Relaxed crystal structures

NiMnS2 (Pmc21), relaxed in r2SCAN+rVV10:
{"group": "Pmc2_1", "cell": {"a": 3.906, "b": 6.296, "c": 6.045}, "sites": [["Mn", "2a", 0, 0.3244, 0], ["Ni", "2b", 0.5, 0.8225, -0.0092], ["S", "2a", 0, 0.3154, 0.391], ["S", "2b", 0.5, 0.8431, 0.3624]]}

Na2Mn3S4 (Cm), relaxed in r2SCAN+rVV10:
{"group": "Cm", "cell": {"a": 7.806, "b": 7.81, "c": 6.552, "beta": 107.48}, "sites": [["Na", "4b", 0.105, 0.2499, 0.42], ["Mn", "2a", -0.0079, 0, -0.0323], ["Mn", "4b", 0.2438, 0.2495, -0.0271], ["S", "2a", 0.2901, 0, 0.2008], ["S", "2a", 0.8104, 0, 0.1979], ["S", "4b", 0.939, 0.2437, 0.7559]]}

MnCr2S4 (C2/m), relaxed in r2SCAN+rVV10:
{"group": "I2/m", "cell": {"a": 5.94, "b": 3.489, "c": 11.577, "beta": 90.71}, "sites": [["Mn", "2a", 0, 0, 0], ["Cr", "4i", 0.9832, 0, 0.257], ["S", "4i", 0.3396, 0, 0.3601], ["S", "4i", 0.3337, 0, 0.8717]]}

MnCrS2 (Pmc21), relaxed in r2SCAN+rVV10:
{"group": "Pmc2_1", "cell": {"a": 3.775, "b": 6.528, "c": 6.548}, "sites": [["Mn", "2a", 0, 0.3209, 0], ["Cr", "2b", 0.5, 0.8085, 0.0168], ["S", "2a", 0, 0.3386, 0.3657], ["S", "2b", 0.5, 0.8606, 0.3726]]}

KMn2VS4 (P2), relaxed in r2SCAN+rVV10:
{"group": "P2", "cell": {"a": 5.589, "b": 5.65, "c": 7.235, "beta": 115.85}, "sites": [["K", "1b", 0, 0.25, 0.5], ["V", "1a", 0, -0.0273, 0], ["Mn", "1a", 0, 0.4918, 0], ["Mn", "1c", 0.5, -0.0285, 0], ["S", "2e", 0.3418, 0.2117, 0.1953], ["S", "2e", 0.8824, 0.7435, 0.2072]]}
